Relaxed surfaces of Pd13Te2 (C2/m)

Miller indices refer to the conventional cell with roughly a = 9.3 Å, b = 8.4 Å, c = 6.9 Å, beta = 119.5°. A slab's termination, or an adsorbate's site, needn't be the most stable one. Unless it was free, the lattice is the bulk crystal's, which may come from another functional.

A (131) slab (65 Pd and 10 Te atoms), relaxed in r2SCAN:
75
Lattice="7.4739 0 0 2.5933 13.7582 0 0 0 23.5066" pbc="T T F"
Pd 6.421 3.096 7.143
Pd 4.265 4.931 7.132
Pd 2.649 9.483 7.12
Pd 5.967 0.291 7.227
Pd 1.562 4.047 7.156
Pd 6.948 5.843 7.175
Pd 2.105 6.762 7.19
Te 4.826 7.67 7.226
Pd 7.477 8.596 7.189
Pd 5.349 10.436 7.193
Pd 8.008 11.324 7.183
Pd 3.21 12.251 7.208
Pd 5.871 13.135 7.225
Pd 1.114 1.259 7.265
Te 3.847 2.085 7.252
Te 2.112 10.984 9.304
Te 7.94 2.849 9.416
Pd 3.194 3.666 9.383
Pd 5.825 4.608 9.441
Pd 3.69 6.446 9.423
Pd 2.735 0.884 9.498
Pd 5.387 1.821 9.508
Pd 8.508 5.541 9.45
Pd 6.388 7.371 9.468
Pd 9.025 8.277 9.471
Pd 4.24 9.198 9.458
Pd 6.908 10.097 9.486
Pd 4.788 11.933 9.494
Pd 7.452 12.845 9.519
Pd 2.625 13.749 9.535
Pd 2.08 2.472 11.678
Pd 4.723 3.355 11.711
Pd 7.398 4.283 11.745
Pd 2.605 5.189 11.663
Te 5.264 6.109 11.707
Pd 3.107 7.971 11.728
Pd 4.251 0.642 11.795
Pd 6.893 1.525 11.829
Pd 7.955 7.047 11.755
Pd 5.784 8.877 11.753
Pd 8.46 9.784 11.779
Pd 3.612 10.708 11.752
Te 6.303 11.646 11.8
Pd 8.963 12.566 11.843
Pd 4.169 13.472 11.761
Pd 3.587 2.176 13.999
Pd 6.239 3.113 14.009
Pd 1.468 4.006 13.972
Pd 4.115 4.91 13.988
Pd 6.779 5.822 14.012
Pd 4.659 7.658 14.021
Pd 7.327 8.557 14.049
Pd 2.542 9.477 14.036
Pd 5.179 10.384 14.038
Pd 5.78 0.331 14.124
Te 1.034 1.147 14.091
Pd 7.877 11.309 14.084
Pd 3.06 12.214 14.056
Pd 5.743 13.147 14.066
Te 1.981 6.771 14.202
Pd 7.86 2.738 16.242
Te 5.127 1.912 16.254
Pd 3.007 3.705 16.28
Pd 5.696 4.62 16.282
Pd 8.357 5.504 16.299
Pd 3.559 6.431 16.323
Pd 6.218 7.319 16.313
Pd 4.09 9.159 16.317
Te 6.742 10.085 16.28
Pd 9.463 10.993 16.317
Pd 4.619 11.911 16.332
Pd 2.552 0.9 16.363
Pd 8.918 8.272 16.387
Pd 7.302 12.824 16.375
Pd 10.005 13.707 16.35

A (20-1) slab (39 Pd and 6 Te atoms), relaxed in r2SCAN:
45
Lattice="7.4739 0 0 -2.7837 6.9362 0 0 0 27.0074" pbc="T T F"
Pd 3.836 0.795 7.262
Pd 5.381 3.08 7.262
Te -0.482 5.38 7.346
Pd 6.441 0.698 8.106
Pd 0.528 2.995 8.07
Pd 2.107 5.331 8.07
Pd 1.637 0.602 8.881
Pd 3.162 2.916 8.857
Pd 4.741 5.193 8.881
Pd 4.271 0.478 9.919
Pd 5.837 2.794 9.919
Pd -0.045 5.084 9.927
Te 7.033 0.298 10.709
Pd 1.059 2.656 10.759
Pd 2.62 4.964 10.759
Pd 2.15 0.215 11.702
Te 3.678 2.567 11.663
Pd 5.292 4.861 11.702
Pd 4.805 0.109 12.611
Pd 6.378 2.436 12.611
Pd 0.472 4.735 12.608
Pd 0 0 13.504
Pd 1.555 2.299 13.504
Pd 3.136 4.637 13.504
Pd 4.218 2.202 14.399
Pd -1.688 4.5 14.396
Pd -0.115 6.827 14.396
Pd -0.601 2.075 15.306
Te 1.012 4.369 15.344
Pd 2.54 6.721 15.306
Pd 2.071 1.972 16.249
Pd 3.631 4.28 16.249
Te -2.342 6.638 16.298
Pd 4.735 1.852 17.081
Pd -1.147 4.142 17.089
Pd 0.419 6.458 17.089
Pd -0.051 1.743 18.127
Pd 3.054 6.334 18.127
Pd 1.529 4.02 18.151
Pd 2.583 1.605 18.938
Pd 4.162 3.941 18.938
Pd -1.751 6.238 18.902
Te 5.172 1.556 19.661
Pd -0.691 3.856 19.746
Pd 0.854 6.141 19.746

A (10-1) slab (52 Pd and 8 Te atoms), relaxed in r2SCAN with the first 24 atoms held:
60
Lattice="8.3731 0 0 0 8.5263 0 0 0 26.8329" pbc="T T F"
Pd 0 0 11.094
Pd 2.771 0 11.094
Pd 5.602 0 11.094
Pd 1.391 6.152 11.742
Te 4.187 6.216 11.745
Pd 6.982 6.152 11.742
Pd 0 3.804 12.404
Pd 2.785 3.787 12.42
Pd 5.588 3.787 12.42
Pd 4.187 1.433 13.087
Pd 1.402 1.45 13.071
Pd 6.971 1.45 13.071
Te 0 7.547 13.746
Pd 2.795 7.611 13.749
Pd 5.578 7.611 13.749
Pd 1.415 5.237 14.397
Pd 4.187 5.237 14.397
Pd 6.958 5.237 14.397
Te 0 2.927 15.048
Pd 2.795 2.862 15.045
Pd 5.578 2.862 15.045
Pd 1.402 0.497 15.723
Pd 4.187 0.514 15.707
Pd 6.971 0.497 15.723
Te 0 5.499 7.303
Pd 2.803 5.577 7.26
Pd 5.571 5.577 7.26
Pd 1.428 3.27 7.829
Pd 6.945 3.27 7.829
Pd 4.187 3.265 7.902
Pd 2.8 0.917 8.41
Pd 5.573 0.917 8.41
Te 0 1.04 8.517
Pd 1.397 7.136 9.045
Pd 4.187 7.148 9.028
Pd 6.976 7.136 9.045
Pd 0 4.75 9.82
Pd 2.787 4.78 9.829
Pd 5.586 4.78 9.829
Te 4.187 2.27 10.369
Pd 1.401 2.38 10.46
Pd 6.972 2.38 10.46
Pd 0 6.666 16.348
Pd 2.778 6.681 16.363
Pd 5.595 6.681 16.363
Te 4.187 4.204 17.031
Pd 1.401 4.288 17
Pd 6.972 4.288 17
Pd 0 1.89 17.775
Pd 2.759 1.861 17.772
Pd 5.614 1.861 17.772
Pd 1.352 8.09 18.346
Te 4.187 8.087 18.264
Pd 7.022 8.09 18.346
Pd 0 5.786 18.921
Pd 2.759 5.815 19.003
Pd 5.614 5.815 19.003
Pd 1.395 3.503 19.53
Pd 4.187 3.522 19.51
Pd 6.979 3.503 19.53

A (100) slab (39 Pd and 6 Te atoms), relaxed in r2SCAN:
45
Lattice="6.887 0 0 0 8.3731 0 0 0 25.8374" pbc="T T F"
Te 4.513 0 7.382
Pd 4.545 2.806 7.353
Pd 4.545 5.567 7.353
Pd 2.265 1.394 8.055
Pd 2.303 4.187 8.066
Pd 2.265 6.98 8.055
Pd 6.844 0 8.703
Pd 0.017 2.788 8.732
Pd 0.017 5.585 8.732
Pd 4.587 1.412 9.705
Pd 4.608 4.187 9.713
Pd 4.587 6.961 9.705
Te 2.191 0 10.549
Pd 2.277 2.8 10.469
Pd 2.277 5.573 10.469
Te 6.874 4.187 11.125
Pd 6.833 1.397 11.274
Pd 6.833 6.976 11.274
Pd 4.556 0 12.118
Pd 4.545 2.784 12.118
Pd 4.545 5.589 12.118
Pd 2.238 1.419 12.919
Pd 2.238 4.187 12.919
Pd 2.238 6.954 12.919
Pd 6.808 0 13.719
Pd 6.818 2.784 13.719
Pd 6.818 5.589 13.719
Pd 4.531 1.397 14.563
Pd 4.531 6.976 14.563
Te 4.489 4.187 14.712
Te 2.285 0 15.288
Pd 2.2 2.8 15.369
Pd 2.2 5.573 15.369
Pd 6.776 1.412 16.132
Pd 6.755 4.187 16.125
Pd 6.776 6.961 16.132
Pd 4.52 0 17.135
Pd 4.459 2.788 17.106
Pd 4.459 5.585 17.106
Pd 2.211 1.394 17.782
Pd 2.174 4.187 17.771
Pd 2.211 6.98 17.782
Te 6.85 0 18.456
Pd 6.818 2.806 18.484
Pd 6.818 5.567 18.484

A (021) slab (39 Pd and 6 Te atoms), relaxed in r2SCAN with the first 17 atoms held:
45
Lattice="7.4739 0 0 -1.6903 9.1688 0 0 0 24.3646" pbc="T T F"
Pd 5.388 4.74 10.343
Te 0.608 5.601 10.581
Pd 3.25 6.531 10.805
Pd 5.892 7.427 11.024
Pd 1.093 8.304 11.252
Pd 5.459 0.012 11.479
Pd 0.627 0.909 11.698
Te 3.269 1.838 11.922
Pd 5.963 2.7 12.16
Pd 1.146 3.574 12.415
Pd 3.823 4.475 12.631
Pd 6.47 5.348 12.851
Pd 1.691 6.243 13.093
Pd 4.338 7.117 13.313
Pd -0.459 8.018 13.529
Pd 2.198 8.892 13.784
Te 6.582 0.584 14.022
Te 3.75 1.682 7.309
Pd 6.356 2.386 7.494
Pd 1.581 3.238 7.641
Pd 4.268 4.245 7.848
Pd -0.494 4.972 8.075
Pd 2.081 5.894 8.286
Te 4.748 6.876 8.589
Pd -0.047 7.628 8.704
Pd 2.609 8.571 8.847
Pd 6.99 0.285 9.134
Pd 2.12 1.099 9.329
Pd 4.829 2.055 9.717
Pd 0.045 2.913 9.9
Pd 2.704 3.839 10.125
Pd 1.746 1.524 14.201
Pd 4.367 2.426 14.391
Pd -0.429 3.251 14.589
Pd 2.341 4.21 14.92
Pd 4.955 5.08 15.18
Te 0.097 6.067 15.463
Pd 2.769 6.857 15.607
Pd 5.392 7.715 15.867
Pd 0.612 8.636 16.072
Pd 4.974 0.322 16.235
Pd 0.17 1.193 16.457
Pd 2.82 2.107 16.634
Pd 5.489 2.907 16.799
Pd 0.614 3.889 16.942

A (11-1) slab (26 Pd and 4 Te atoms), relaxed in r2SCAN with the first 12 atoms held:
30
Lattice="6.2656 0 0 -1.7892 7.2566 0 0 0 24.314" pbc="T T F"
Pd 2.518 1.236 10.259
Pd 5.048 2.455 10.59
Pd 1.307 3.664 10.934
Pd 3.818 4.873 11.277
Pd 0.063 6.114 11.622
Te 4.353 0.029 11.988
Pd 0.656 1.299 12.326
Pd 3.15 2.506 12.672
Te -0.548 3.777 13.01
Pd 1.954 4.948 13.375
Pd 4.464 6.189 13.721
Pd 2.499 0.142 14.063
Pd 1.359 4.809 7.317
Pd 3.842 5.979 7.611
Te 0.06 7.117 7.939
Pd 4.387 1.166 8.233
Pd 0.677 2.339 8.499
Pd 3.186 3.571 8.862
Pd -0.59 4.731 9.21
Pd 1.954 6.041 9.615
Pd 0.007 0.02 9.929
Pd 5.004 1.298 14.406
Pd 1.252 2.585 14.678
Pd 3.869 3.846 15.106
Pd 0.043 5.141 15.544
Pd 2.589 6.254 15.85
Pd 0.612 0.23 16.08
Pd 3.135 1.475 16.395
Pd -0.56 2.635 16.71
Te 1.898 3.841 16.92
